Relaxed structures: Pm-3m ScAl3(110) on Pnma MoO3(100)

2 cells of ScAl3(110) on 3 of MoO3(100), with [001] along [001]; the film is strained by −4.1% and −4.4% in the plane and +2.6% along its normal. The learned potential PET-MAD placed the film on the substrate, for up to three pairs of terminations. DFT then relaxed up to 6 Å on each side of the interface, with the rest of the substrate held and the rest of the film rigid, and the same atoms of each slab alone.

The interface (24 Al, 18 Mo, 54 O and 8 Sc atoms), relaxed in r2SCAN+rVV10:
104
Lattice="0 3.9015 0 -11.0606 0 0 0 0 44.8" pbc="T T F"
O -10.141 0.112 6.601
O -6.455 0.112 6.601
O -2.768 0.112 6.601
Mo -10.141 0.282 8.257
Mo -6.454 0.282 8.257
Mo -2.768 0.282 8.257
O -10.143 2.015 8.474
O -6.456 2.015 8.474
O -2.769 2.015 8.474
O -8.299 3.886 8.798
O -4.612 3.886 8.798
O -0.925 3.886 8.798
O -10.143 0.001 10.635
O -6.456 0.001 10.635
O -2.77 0.001 10.635
O -8.3 1.88 10.935
O -4.614 1.88 10.935
O -0.927 1.88 10.935
Mo -8.297 3.609 11.163
Mo -4.61 3.609 11.163
Mo -0.923 3.609 11.163
O -8.296 3.767 12.828
O -4.609 3.767 12.828
O -0.922 3.767 12.828
O -10.139 1.817 13.422
O -6.452 1.817 13.422
O -2.765 1.817 13.422
Mo -10.139 1.651 15.088
Mo -6.452 1.651 15.088
Mo -2.765 1.651 15.088
O -10.139 3.819 15.311
O -6.452 3.819 15.311
O -2.765 3.819 15.311
O -8.296 1.95 15.619
O -4.609 1.95 15.619
O -0.922 1.95 15.619
O -10.139 1.951 17.439
O -6.452 1.951 17.439
O -2.765 1.951 17.439
O -8.296 0.082 17.747
O -4.609 0.082 17.747
O -0.922 0.082 17.747
Mo -8.296 2.25 17.97
Mo -4.609 2.25 17.97
Mo -0.922 2.25 17.97
O -8.296 2.085 19.636
O -4.609 2.085 19.636
O -0.922 2.085 19.636
O -10.139 0.134 20.231
O -6.452 0.134 20.231
O -2.765 0.134 20.231
Mo -2.761 0.13 21.886
Mo -10.1 0.184 21.89
Mo -6.48 0.201 21.884
O -10.076 2.044 22.143
O -6.517 2.063 22.146
O -2.744 2.062 22.131
O -4.665 0.139 22.533
O -0.856 0.066 22.602
O -8.279 0.082 22.741
O -2.754 0.112 24.348
Mo -4.589 0.192 24.594
Mo -0.945 3.789 24.631
O -10.163 0.097 24.688
O -0.939 2.004 24.722
O -4.617 2.119 24.672
Mo -8.311 3.774 24.794
O -6.448 0.1 24.883
O -8.289 2.006 24.852
O -1.167 0.058 26.712
O -4.133 0.187 26.664
O -8.632 0.067 26.821
Sc -4.903 2.136 26.757
Sc -10.459 0.161 27.642
Al -2.622 0.15 27.745
Al -7.341 0.162 28.036
Al -6.226 2.117 29.398
Al -3.452 2.113 29.358
Al -9.006 2.114 29.528
Al -0.673 2.114 29.485
Al -4.845 0.166 30.802
Al -10.387 0.164 30.899
Sc -2.075 0.165 30.886
Sc -7.615 0.164 30.981
Al -9.004 2.115 32.402
Al -6.209 2.115 32.387
Al -3.452 2.116 32.368
Al -0.703 2.116 32.392
Sc -10.367 0.166 33.877
Al -7.6 0.165 33.875
Sc -4.837 0.166 33.877
Al -2.07 0.165 33.875
Al -9 2.116 35.375
Al -6.201 2.116 35.374
Al -3.469 2.116 35.375
Al -0.671 2.116 35.374
Sc -7.601 0.166 36.77
Sc -2.071 0.166 36.77
Al -10.367 0.166 36.985
Al -4.837 0.166 36.985
Al -9.034 2.119 38.312
Al -6.172 2.117 38.317
Al -3.504 2.119 38.312
Al -0.642 2.117 38.317

The strained slab of Pm-3m ScAl3(110) alone (24 Al and 8 Sc atoms), relaxed in r2SCAN+rVV10:
32
Lattice="0 3.9015 0 -11.0606 0 0 0 0 24" pbc="T T F"
Sc -10.449 0.042 6.822
Sc -4.919 0.042 6.822
Al -7.684 0.042 6.86
Al -2.154 0.042 6.86
Al -9.067 1.992 8.301
Al -6.301 1.992 8.301
Al -3.537 1.992 8.301
Al -0.771 1.992 8.301
Al -10.45 0.042 9.789
Sc -7.684 0.041 9.848
Al -4.919 0.042 9.789
Sc -2.154 0.041 9.848
Al -9.077 1.992 11.27
Al -6.292 1.992 11.269
Al -3.547 1.992 11.27
Al -0.762 1.992 11.269
Sc -10.451 0.041 12.763
Al -7.684 0.04 12.761
Sc -4.92 0.041 12.763
Al -2.153 0.04 12.761
Al -9.084 1.991 14.261
Al -6.285 1.991 14.261
Al -3.553 1.991 14.261
Al -0.754 1.991 14.261
Sc -7.685 0.041 15.656
Sc -2.155 0.041 15.656
Al -10.451 0.041 15.872
Al -4.92 0.041 15.872
Al -9.118 1.994 17.198
Al -6.256 1.992 17.203
Al -3.587 1.994 17.198
Al -0.725 1.992 17.203

The interface (24 Al, 18 Mo, 54 O and 8 Sc atoms), relaxed in r2SCAN+rVV10:
104
Lattice="0 3.9015 0 -11.0606 0 0 0 0 46.08" pbc="T T F"
O -10.141 0.112 7.049
O -6.455 0.112 7.049
O -2.768 0.112 7.049
Mo -10.141 0.282 8.705
Mo -6.454 0.282 8.705
Mo -2.768 0.282 8.705
O -10.143 2.015 8.922
O -6.456 2.015 8.922
O -2.769 2.015 8.922
O -8.299 3.886 9.246
O -4.612 3.886 9.246
O -0.925 3.886 9.246
O -10.143 0.001 11.083
O -6.456 0.001 11.083
O -2.77 0.001 11.083
O -8.3 1.88 11.383
O -4.614 1.88 11.383
O -0.927 1.88 11.383
Mo -8.297 3.609 11.611
Mo -4.61 3.609 11.611
Mo -0.923 3.609 11.611
O -8.296 3.767 13.276
O -4.609 3.767 13.276
O -0.922 3.767 13.276
O -10.139 1.817 13.87
O -6.452 1.817 13.87
O -2.765 1.817 13.87
Mo -10.139 1.651 15.536
Mo -6.452 1.651 15.536
Mo -2.765 1.651 15.536
O -10.139 3.819 15.759
O -6.452 3.819 15.759
O -2.765 3.819 15.759
O -8.296 1.95 16.067
O -4.609 1.95 16.067
O -0.922 1.95 16.067
O -10.139 1.951 17.887
O -6.452 1.951 17.887
O -2.765 1.951 17.887
O -8.296 0.082 18.195
O -4.609 0.082 18.195
O -0.922 0.082 18.195
Mo -8.296 2.25 18.418
Mo -4.609 2.25 18.418
Mo -0.922 2.25 18.418
O -8.296 2.085 20.084
O -4.609 2.085 20.084
O -0.922 2.085 20.084
O -10.139 0.134 20.678
O -6.452 0.134 20.678
O -2.765 0.134 20.678
Mo -6.427 0.014 22.334
Mo -2.789 0.013 22.334
Mo -10.139 0.333 22.337
O -10.139 2.126 22.534
O -6.374 2.105 22.59
O -2.842 2.105 22.589
O -8.229 0.158 22.951
O -0.987 0.158 22.951
O -4.608 0.144 23.172
O -10.138 0.169 24.532
O -8.303 2.016 24.999
O -0.913 2.016 25
Mo -8.329 3.732 25.106
Mo -0.887 3.732 25.106
O -6.512 0.14 25.158
O -2.704 0.14 25.158
Mo -4.608 3.776 25.212
O -4.608 2.052 25.268
O -8.73 0.06 26.856
O -0.486 0.06 26.856
O -4.608 0.096 27.316
Al -5.957 0.136 28.532
Al -3.257 0.136 28.531
Al -8.724 0.134 28.597
Al -0.491 0.134 28.597
Al -10.138 2.078 29.876
Al -4.607 2.078 30.067
Sc -7.343 2.076 30.189
Sc -1.871 2.076 30.189
Al -8.751 0.125 31.596
Al -5.969 0.126 31.625
Al -3.245 0.126 31.625
Al -0.464 0.125 31.596
Sc -10.137 2.075 33.066
Al -7.375 2.076 33.096
Sc -4.607 2.076 33.106
Al -1.839 2.076 33.096
Al -8.762 0.125 34.591
Al -5.983 0.123 34.591
Al -3.232 0.125 34.591
Al -0.453 0.123 34.591
Sc -7.372 2.076 36.007
Sc -1.842 2.076 36.007
Al -10.137 2.075 36.087
Al -4.607 2.075 36.087
Al -8.749 0.126 37.57
Al -5.994 0.127 37.571
Al -3.219 0.126 37.57
Al -0.464 0.127 37.571
Al -7.371 2.077 39.004
Al -1.841 2.077 39.004
Sc -10.138 2.078 39.074
Sc -4.607 2.078 39.074

The strained slab of Pm-3m ScAl3(110) alone (24 Al and 8 Sc atoms), relaxed in r2SCAN+rVV10:
32
Lattice="0 3.9015 0 -11.0606 0 0 0 0 24" pbc="T T F"
Al -8.798 0.021 6.807
Al -5.928 0.021 6.807
Al -3.267 0.021 6.807
Al -0.398 0.021 6.807
Al -10.128 1.971 8.124
Al -4.598 1.971 8.124
Sc -7.363 1.971 8.337
Sc -1.833 1.971 8.337
Al -8.771 0.021 9.729
Al -5.954 0.02 9.729
Al -3.241 0.021 9.729
Al -0.424 0.021 9.729
Sc -10.127 1.971 11.247
Al -7.362 1.971 11.21
Sc -4.597 1.971 11.247
Al -1.832 1.971 11.21
Al -8.752 0.021 12.721
Al -5.973 0.019 12.721
Al -3.222 0.021 12.721
Al -0.443 0.019 12.721
Sc -7.362 1.972 14.137
Sc -1.832 1.972 14.137
Al -10.127 1.971 14.217
Al -4.596 1.971 14.217
Al -8.739 0.022 15.7
Al -5.984 0.022 15.701
Al -3.209 0.022 15.7
Al -0.454 0.022 15.701
Al -7.361 1.972 17.134
Al -1.83 1.972 17.134
Sc -10.128 1.974 17.204
Sc -4.597 1.974 17.204
